Relaxed surfaces of AgZnSn2As4 (I-4)

Miller indices refer to the conventional cell with roughly a = 5.9 Å, c = 11.8 Å. A slab's termination, or an adsorbate's site, needn't be the most stable one. Unless it was free, the lattice is the bulk crystal's, which may come from another functional.

A (112) slab (3 Ag, 12 As, 6 Sn and 3 Zn atoms), relaxed in RPBE with the first 8 atoms held:
24
Lattice="7.4538 0 0 0 8.5637 0 0 0 22.3804" pbc="T T F"
As 1.319 6.476 10.705
As 5.065 4.185 10.771
As 5.004 0.097 10.858
As 1.208 2.088 10.863
Ag 2.534 0 11.676
Zn 6.261 2.141 11.676
Sn 2.534 4.282 11.676
Sn 6.261 6.423 11.676
As 4.287 7.777 6.571
As 0.457 1.222 6.92
Zn 2.005 7.878 7.477
Ag 5.673 5.943 7.763
Sn 5.52 0.846 8.227
As 4.53 3.534 8.349
Sn 1.712 3.071 8.434
As 0.806 5.73 8.372
As 6.14 2.33 14.227
As 2.659 0.278 14.323
As 2.72 4.473 14.348
As 6.217 6.442 14.387
Zn 3.737 6.675 14.542
Sn 0.081 0.18 14.635
Ag 0.207 4.319 14.726
Sn 3.836 2.372 15.724

A (112) slab with H added as an adsorbate (3 Ag, 12 As, 1 H, 6 Sn and 3 Zn atoms), relaxed in RPBE with the first 12 atoms held:
25
Lattice="7.4538 0 0 0 8.5637 0 0 0 22.3804" pbc="T T F"
Sn 3.836 2.372 5.406
Ag 0.207 4.319 6.405
Sn 0.081 0.18 6.495
Zn 3.737 6.675 6.588
As 6.217 6.442 6.743
As 2.659 0.278 6.807
As 2.72 4.473 6.782
As 6.14 2.33 6.903
Ag 2.534 0 9.455
Zn 6.261 2.141 9.455
Sn 2.534 4.282 9.455
Sn 6.261 6.423 9.455
As 1.219 2.151 10.227
As 5.081 0.116 10.297
As 4.983 4.059 10.477
As 1.287 6.416 10.555
Sn 1.685 2.941 12.697
As 0.797 5.58 12.849
Sn 5.548 0.86 12.862
As 4.436 3.377 12.885
Ag 5.737 5.662 13.486
Zn 1.745 7.782 13.722
As 4.179 7.589 14.228
As 0.379 1.202 14.302
H 4.409 8.113 15.651

A (112) slab with H added as an adsorbate (3 Ag, 12 As, 1 H, 6 Sn and 3 Zn atoms), relaxed in RPBE with the first 12 atoms held:
25
Lattice="7.4538 0 0 0 8.5637 0 0 0 22.3804" pbc="T T F"
Sn 3.836 2.372 5.406
Ag 0.207 4.319 6.405
Sn 0.081 0.18 6.495
Zn 3.737 6.675 6.588
As 6.217 6.442 6.743
As 2.659 0.278 6.807
As 2.72 4.473 6.782
As 6.14 2.33 6.903
Ag 2.534 0 9.455
Zn 6.261 2.141 9.455
Sn 2.534 4.282 9.455
Sn 6.261 6.423 9.455
As 1.219 2.146 10.203
As 5.076 0.125 10.318
As 4.975 4.052 10.492
As 1.301 6.425 10.517
Sn 1.626 2.997 12.654
As 0.726 5.57 12.805
Sn 5.38 0.801 12.943
As 4.383 3.413 12.901
Ag 5.624 5.845 13.612
Zn 2.671 6.745 13.702
H 0.989 0.195 13.78
As 0.236 1.417 14.346
As 4.44 7.797 14.864

A (112) slab (3 Ag, 12 As, 6 Sn and 3 Zn atoms), relaxed in RPBE with the first 12 atoms held:
24
Lattice="7.4538 0 0 0 8.5637 0 0 0 22.3804" pbc="T T F"
Sn 3.836 2.372 5.406
Ag 0.207 4.319 6.405
Sn 0.081 0.18 6.495
Zn 3.737 6.675 6.588
As 6.217 6.442 6.743
As 2.659 0.278 6.807
As 2.72 4.473 6.782
As 6.14 2.33 6.903
Ag 2.534 0 9.455
Zn 6.261 2.141 9.455
Sn 2.534 4.282 9.455
Sn 6.261 6.423 9.455
As 1.218 2.165 10.242
As 5.064 0.126 10.309
As 4.98 4.045 10.49
As 1.297 6.427 10.534
Sn 1.649 3.005 12.723
As 0.755 5.655 12.826
As 4.439 3.407 12.884
Sn 5.485 0.748 12.96
Ag 5.6 5.826 13.34
Zn 1.975 7.818 13.686
As 0.425 1.153 14.234
As 4.253 7.657 14.593

A (112) slab with Cl added as an adsorbate (3 Ag, 12 As, 1 Cl, 6 Sn and 3 Zn atoms), relaxed in RPBE with the first 12 atoms held:
25
Lattice="7.4538 0 0 0 8.5637 0 0 0 22.3804" pbc="T T F"
As 4.287 7.777 5.321
As 0.457 1.222 5.67
Zn 2.005 7.878 6.227
Ag 5.673 5.943 6.513
Sn 5.52 0.846 6.977
As 4.53 3.534 7.099
As 0.806 5.73 7.122
Sn 1.712 3.071 7.184
As 5.065 4.185 9.521
As 1.319 6.476 9.455
As 5.004 0.097 9.608
As 1.208 2.088 9.613
Ag 2.57 0.05 10.426
Sn 6.278 6.495 10.384
Zn 6.252 2.104 10.51
Sn 2.491 4.202 10.619
As 2.58 0.161 13.042
As 6.073 2.188 13.001
As 6.13 6.377 13.071
As 2.62 4.352 13.277
Zn 3.66 6.572 13.392
Ag 0.078 4.246 13.507
Sn 0.02 0.065 13.77
Sn 3.8 2.159 14.551
Cl 7.276 8.487 16.182

A (100) slab with H added as an adsorbate (3 Ag, 12 As, 1 H, 6 Sn and 3 Zn atoms), relaxed in RPBE with the first 14 atoms held:
25
Lattice="6.0554 0 0 0 12.2024 0 0 0 23.695" pbc="T T F"
As 0.892 0.775 5.936
As 5.163 11.206 5.957
Sn 3.064 12.114 7.5
Sn 6.017 2.645 7.675
Zn 5.838 9.772 7.853
Ag 3.009 6.137 8.035
As 4.704 7.753 8.905
As 1.498 4.435 9.037
As 4.28 1.538 9.24
As 1.581 10.688 9.195
Ag 0 0.096 10.597
Zn 3.028 3.216 10.597
Sn 0 6.087 10.597
Sn 3.028 9 10.597
As 1.682 1.616 11.921
As 4.447 10.743 11.977
As 4.545 4.45 12.132
As 1.344 7.784 12.287
Ag 3.062 6.179 13.144
Zn 0.241 9.868 13.296
Sn 3.004 0.066 13.638
Sn 0.106 2.845 13.603
H 0.919 3.985 14.664
As 5.158 0.9 15.217
As 0.92 11.328 15.173

A (100) slab (3 Ag, 12 As, 6 Sn and 3 Zn atoms), relaxed in RPBE with the first 14 atoms held:
24
Lattice="6.0554 0 0 0 12.2024 0 0 0 23.695" pbc="T T F"
As 0.892 0.775 5.936
As 5.163 11.206 5.957
Sn 3.064 12.114 7.5
Sn 6.017 2.645 7.675
Zn 5.838 9.772 7.853
Ag 3.009 6.137 8.035
As 4.704 7.753 8.905
As 1.498 4.435 9.037
As 4.28 1.538 9.24
As 1.581 10.688 9.195
Ag 0 0.096 10.597
Zn 3.028 3.216 10.597
Sn 0 6.087 10.597
Sn 3.028 9 10.597
As 1.756 1.545 11.951
As 4.464 10.695 12.002
As 4.56 4.436 12.158
As 1.341 7.762 12.283
Ag 3.02 6.124 13.122
Zn 0.216 9.783 13.339
Sn 0.051 2.668 13.546
Sn 2.984 12.132 13.686
As 0.896 11.221 15.23
As 5.153 0.786 15.257
